RbInCuN2 (P-4m2)

This crystal was derived from RbScCuN2 (P-4m2; itself a randomly generated crystal) by replacing Sc by In.

The geometry is from LDA (VASP, 520 eV cutoff) under symmetry constraints. Single-point runs followed with LAK (VASP) and PBE+D2 (Quantum ESPRESSO). Values from the machine-learned potential SevenNet-0 follow a separate relaxation.

Computing times, on virtual CPUs of a shared server
Method | k-points | One run
LDA (VASP) | 9×9×6 | not given
PBE+D2 (Quantum ESPRESSO) | 9×9×6 | 3.5 min on 4 CPUs
LAK (VASP) | 9×9×6 | not given
SevenNet-0 | n/a | under 1 s on 1 CPU
One run is the wall time to compute the 5-atom cell from scratch, at fixed geometry with those k-points, plus any analysis of its bands, orbitals and charges, which differs between methods.

A machine-learned potential finds that this structure, once disturbed, distorts and gains at least 93 meV per atom. The density of states is a broadened average over interpolated bands, and can be 20% or more from the value at the Fermi level itself. The spins were started parallel, and another order may lie lower.

Property | LDA | SevenNet-0 | LAK | PBE+D2
Formation energy (eV/atom) | 0.284 | 0.367 | n/a | n/a
Spin moment per atom (μB) | 0.18 | n/a | 0.20 | 0.00
Volume per atom (Å³) | 18.64 | 19.68 | n/a | n/a
Density of states at E_F (states/eV per atom) | 0.53 | n/a | 0.14 | 0.91

It has no band gap in LDA, and the states at the Fermi level are mainly N p and Cu d.

At 0 K, SevenNet-0 finds it unstable, with imaginary vibration at the zone centre (down to 111i cm⁻¹). In LDA it is unstable against its elements.

The crystal is tetragonal (P-4m2). Its primitive cell in extended XYZ format, in Å:
5
Lattice="3.8697 0 0 0 3.8697 0 0 0 6.2256" pbc="T T T"
N 1.935 0 5.327
N 0 1.935 0.898
In 1.935 1.935 0
Cu 0 0 0
Rb 0 0 3.113